Relaxed surfaces of InGe2O6 (P-31m)

Miller indices refer to the conventional cell with roughly a = 4.9 Å, c = 4.5 Å. A slab's termination, or an adsorbate's site, needn't be the most stable one. Unless it was free, the lattice is the bulk crystal's, which may come from another functional.

A (10-11) slab (16 Ge, 8 In and 48 O atoms, net moment 0.8 μB), relaxed in r2SCAN+rVV10 with the first 28 atoms held:
72
Lattice="6.5883 0 0 -3.1176 9.3473 0 0 0 26.6834" pbc="T T F"
O 2.111 0.099 11.147
O 3.846 4.773 11.147
In -0.001 0.002 11.388
In 1.735 4.676 11.388
O -0.375 4.574 11.633
O 1.36 9.248 11.633
Ge 3.293 1.33 11.872
Ge -1.56 6.004 11.872
O 1.86 2.587 12.201
O 3.595 7.26 12.201
O 4.541 2.536 12.523
O -0.312 7.21 12.523
O 0.131 0.835 13.342
O 1.866 5.508 13.342
O 2.812 0.784 13.664
O 4.548 5.457 13.664
Ge 1.38 2.04 13.993
Ge 3.115 6.714 13.993
O 0.195 3.47 14.232
O 1.93 8.144 14.232
In 4.673 3.368 14.477
In -0.18 8.042 14.477
O 2.561 3.271 14.718
O -2.292 7.945 14.718
Ge 6.227 0.028 14.961
Ge 1.374 4.701 14.961
O 4.794 1.282 15.285
O -0.059 5.955 15.285
O 0.842 3.44 7.089
O -1.838 7.929 7.14
O 3.343 3.277 7.393
O 5.809 1.195 7.754
Ge 2.038 4.5 7.909
O 0.827 6.071 7.852
Ge -2.581 9.225 7.982
O 3.164 5.886 8.29
In -1.278 6.119 8.327
In 3.737 1.301 8.432
O 1.6 1.193 8.459
Ge 0.244 2.647 8.677
Ge 1.894 7.175 8.905
O -1.176 3.883 8.968
O 0.624 8.528 9.009
O 3.229 8.382 9.348
O 1.523 3.816 9.467
O 3.713 2.186 10.271
O -1.146 6.866 10.251
O -0.243 2.015 10.375
O 1.494 6.692 10.557
Ge 5.056 3.349 10.85
Ge 0.171 8.019 10.917
O 0.953 1.203 15.586
O 2.691 5.862 15.608
O 4.829 4.293 16.411
O -0.02 8.978 16.379
O 0.982 4.197 16.836
O 2.739 8.902 16.786
Ge 4.462 0.727 17.066
Ge -0.413 5.452 17.092
In 2.764 6.934 17.314
In 1.233 2.092 17.389
O -1.705 6.911 17.576
O 3.324 2.318 17.657
O 5.752 1.904 17.903
Ge 4.74 3.355 17.901
O 0.707 6.729 17.919
Ge -0.491 8.23 17.929
O 1.554 0.21 18.579
O 0.809 9.27 18.701
O -1.011 4.603 18.762
O 2.812 5.334 19.404
O 1.843 4.778 19.862

A (10-11) slab (16 Ge, 8 In and 48 O atoms), relaxed in r2SCAN+rVV10:
72
Lattice="6.5883 0 0 -3.1176 9.3473 0 0 0 25.8653" pbc="T T F"
O 3.713 2.178 7.085
O -1.14 6.852 7.085
O -0.465 1.931 7.345
O 1.271 6.605 7.345
O 1.978 0.03 7.919
O 3.713 4.704 7.919
Ge 4.922 3.202 7.961
Ge 0.069 7.876 7.961
O -0.497 4.519 8.312
O 1.238 9.193 8.312
In 1.621 4.664 8.383
In 3.356 9.338 8.383
Ge 3.106 1.336 8.619
Ge -1.747 6.01 8.619
O 1.736 2.574 9.006
O 3.471 7.248 9.006
O 4.423 2.419 9.5
O -0.43 7.092 9.5
O 0.088 0.847 10.254
O 1.824 5.52 10.254
O 2.657 0.712 10.431
O 4.392 5.386 10.431
Ge 1.328 2.107 10.843
Ge 3.063 6.78 10.843
O 0.147 3.515 11.069
O 1.882 8.189 11.069
In 4.639 3.307 11.465
In -0.214 7.981 11.465
O 2.522 3.28 11.603
O -2.331 7.953 11.603
Ge 6.202 0.041 11.909
Ge 1.349 4.715 11.909
O 4.771 1.26 12.202
O -0.082 5.934 12.202
O 0.904 1.26 12.474
O 2.639 5.934 12.474
O 4.789 4.177 13.392
O -0.064 8.851 13.392
O 0.922 4.178 13.663
O 2.658 8.851 13.663
Ge 4.344 0.723 13.956
Ge -0.509 5.396 13.956
O 3.171 2.158 14.262
O -1.682 6.832 14.262
In 1.054 2.131 14.4
In 2.79 6.804 14.4
O 5.546 1.922 14.796
O 0.693 6.596 14.796
Ge 4.365 3.331 15.023
Ge -0.488 8.005 15.023
O 1.301 0.052 15.434
O 3.036 4.726 15.434
O -0.984 4.591 15.611
O 0.752 9.265 15.611
O 1.27 3.019 16.365
O 3.005 7.693 16.365
O 3.957 2.864 16.86
O -0.896 7.537 16.86
Ge 2.587 4.102 17.246
Ge -2.266 8.775 17.246
In 4.072 0.773 17.483
In -0.781 5.447 17.483
O 6.19 0.918 17.554
O 1.337 5.592 17.554
O 1.98 0.734 17.946
Ge 0.771 2.235 17.904
O 3.715 5.407 17.946
Ge 2.506 6.909 17.904
O -0.431 3.506 18.52
O 1.305 8.18 18.52
O 1.98 3.26 18.781
O 3.715 7.933 18.781

A (11-21) slab (24 Ge, 12 In and 72 O atoms, net moment 1.3 μB), relaxed in r2SCAN+rVV10 with the first 42 atoms held:
108
Lattice="8.5651 0 0 0 10.4027 0 0 0 27.1371" pbc="T T F"
O 2.759 3.166 11.436
O 5.806 3.166 11.436
O 1.523 8.367 11.436
O 7.042 8.367 11.436
O 0 3.241 11.68
Ge 1.472 4.495 11.716
Ge 7.094 4.495 11.716
O 4.283 8.443 11.68
Ge 2.811 9.697 11.716
Ge 5.754 9.697 11.716
O 4.283 0.548 11.751
O 0 5.75 11.751
O 1.523 0.624 11.995
O 7.042 0.624 11.995
O 2.759 5.825 11.995
O 5.806 5.825 11.995
In 4.283 2.543 12.783
In 0 7.744 12.783
O 1.523 4.456 13.568
O 7.042 4.456 13.568
O 2.759 9.658 13.568
O 5.806 9.658 13.568
Ge 1.468 0.584 13.848
Ge 7.097 0.584 13.848
O 4.283 4.53 13.817
Ge 2.815 5.786 13.848
Ge 5.75 5.786 13.848
O 0 9.731 13.817
O 0 1.84 13.879
O 4.283 7.041 13.879
O 2.759 1.914 14.128
O 5.806 1.914 14.128
O 1.523 7.115 14.128
O 7.042 7.115 14.128
In 0 3.827 14.914
In 4.283 9.029 14.914
O 1.523 0.545 15.701
O 7.042 0.545 15.701
O 2.759 5.746 15.701
O 5.806 5.746 15.701
O 4.283 0.62 15.946
O 0 5.822 15.946
O 8.551 1.277 6.907
O 4.296 6.477 6.907
O 2.86 1.069 7.027
O 1.421 6.27 7.027
Ge 1.479 2.107 7.519
O 0.165 3.658 7.464
Ge 2.802 7.308 7.518
O 4.116 8.859 7.463
Ge 7.428 2.451 7.62
O 5.892 3.252 7.604
Ge 5.419 7.652 7.619
O 6.954 8.454 7.602
O 2.791 3.355 7.662
O 1.492 8.557 7.661
In 4.084 0.192 8.611
In 0.198 5.394 8.612
O 1.532 1.95 9.317
O 7.103 1.937 9.31
O 5.745 7.139 9.309
O 2.749 7.151 9.317
O 4.319 2.042 9.49
Ge 5.726 3.285 9.529
O 8.528 7.245 9.488
Ge 7.122 8.487 9.526
Ge 2.902 3.288 9.581
O 4.326 4.499 9.586
Ge 1.379 8.49 9.579
O 8.521 9.701 9.584
O 7.094 4.57 9.828
O 5.753 9.771 9.828
O 1.614 4.6 9.877
O 2.668 9.801 9.876
In 0.021 1.194 10.645
In 4.261 6.397 10.644
Ge 2.832 1.886 15.912
Ge 5.732 1.86 15.9
Ge 1.455 7.039 15.888
Ge 7.086 7.133 15.876
O 4.286 3.005 16.197
O 0.008 8.213 16.242
O 7.117 3.077 16.328
O 5.759 8.391 16.38
O 1.529 3.207 16.489
O 2.68 8.325 16.472
In 8.563 10.202 16.772
In 4.365 4.929 16.934
O 2.694 1.508 17.869
O 5.78 1.638 17.953
O 7.104 7.109 18.009
Ge 7.021 2.874 18.11
In 8.245 5.489 18.115
O 1.47 6.628 18.071
Ge 5.639 7.982 18.126
O 8.497 1.396 18.184
Ge 1.316 2.583 18.154
Ge 2.716 7.833 18.201
In 4.232 0.248 18.256
O 4.254 6.874 18.306
O 6.229 4.457 18.369
O 8.563 3.64 18.907
O 3.458 4.312 18.963
O 2.795 9.284 19.083
O 5.656 9.397 19.063
O 2.405 3.657 19.395
O 8.528 9.127 19.48
O 8.541 9.842 20.449

A (11-21) slab (24 Ge, 12 In and 72 O atoms, net moment 2.1 μB), relaxed in r2SCAN+rVV10 with the first 42 atoms held:
108
Lattice="8.5651 0 0 0 10.4027 0 0 0 27.1371" pbc="T T F"
O 2.759 3.166 11.436
O 5.806 3.166 11.436
O 1.523 8.367 11.436
O 7.042 8.367 11.436
O 0 3.241 11.68
Ge 1.472 4.495 11.716
Ge 7.094 4.495 11.716
O 4.283 8.443 11.68
Ge 2.811 9.697 11.716
Ge 5.754 9.697 11.716
O 4.283 0.548 11.751
O 0 5.75 11.751
O 1.523 0.624 11.995
O 7.042 0.624 11.995
O 2.759 5.825 11.995
O 5.806 5.825 11.995
In 4.283 2.543 12.783
In 0 7.744 12.783
O 1.523 4.456 13.568
O 7.042 4.456 13.568
O 2.759 9.658 13.568
O 5.806 9.658 13.568
Ge 1.468 0.584 13.848
Ge 7.097 0.584 13.848
O 4.283 4.53 13.817
Ge 2.815 5.786 13.848
Ge 5.75 5.786 13.848
O 0 9.731 13.817
O 0 1.84 13.879
O 4.283 7.041 13.879
O 2.759 1.914 14.128
O 5.806 1.914 14.128
O 1.523 7.115 14.128
O 7.042 7.115 14.128
In 0 3.827 14.914
In 4.283 9.029 14.914
O 1.523 0.545 15.701
O 7.042 0.545 15.701
O 2.759 5.746 15.701
O 5.806 5.746 15.701
O 4.283 0.62 15.946
O 0 5.822 15.946
O 8.551 1.293 6.9
O 4.297 6.493 6.901
O 2.863 1.088 7.025
O 1.42 6.289 7.024
Ge 1.481 2.124 7.512
O 0.157 3.674 7.465
Ge 2.802 7.325 7.511
O 4.126 8.875 7.463
Ge 7.427 2.464 7.615
O 5.885 3.258 7.602
Ge 5.421 7.665 7.614
O 6.963 8.459 7.6
O 2.787 3.367 7.662
O 1.496 8.568 7.659
In 4.082 0.206 8.612
In 0.201 5.409 8.612
O 7.102 1.943 9.304
O 1.531 1.955 9.313
O 5.747 7.144 9.303
O 2.751 7.157 9.312
O 4.323 2.049 9.502
Ge 5.727 3.287 9.523
O 8.525 7.252 9.501
Ge 7.122 8.49 9.521
Ge 2.902 3.289 9.568
O 4.326 4.504 9.599
Ge 1.38 8.492 9.566
O 8.522 9.706 9.596
O 7.09 4.575 9.83
O 5.759 9.776 9.829
O 1.616 4.605 9.879
O 2.667 9.806 9.878
In 0.02 1.21 10.643
In 4.262 6.416 10.641
Ge 2.829 1.896 15.919
Ge 5.727 1.863 15.904
Ge 1.459 7.04 15.899
Ge 7.094 7.129 15.883
O 4.288 3.017 16.15
O 0.011 8.231 16.22
O 7.113 3.081 16.31
O 2.7 8.336 16.447
O 5.764 8.393 16.367
O 1.511 3.204 16.459
In 0.001 10.219 16.795
In 4.38 4.918 16.984
O 2.7 1.544 17.858
O 5.784 1.659 17.937
O 1.469 6.678 18.02
O 7.114 7.126 17.997
Ge 7.025 2.897 18.096
In 8.263 5.506 18.137
Ge 5.649 8.007 18.119
O 8.514 1.426 18.174
Ge 1.332 2.64 18.163
Ge 2.734 7.866 18.182
In 4.229 0.285 18.268
O 6.239 4.489 18.332
O 4.261 6.91 18.319
O 8.525 3.65 18.922
O 3.58 4.169 18.9
O 5.666 9.429 19.046
O 2.782 9.319 19.064
O 2.312 3.845 19.251
O 8.524 9.158 19.481
O 8.557 9.874 20.448
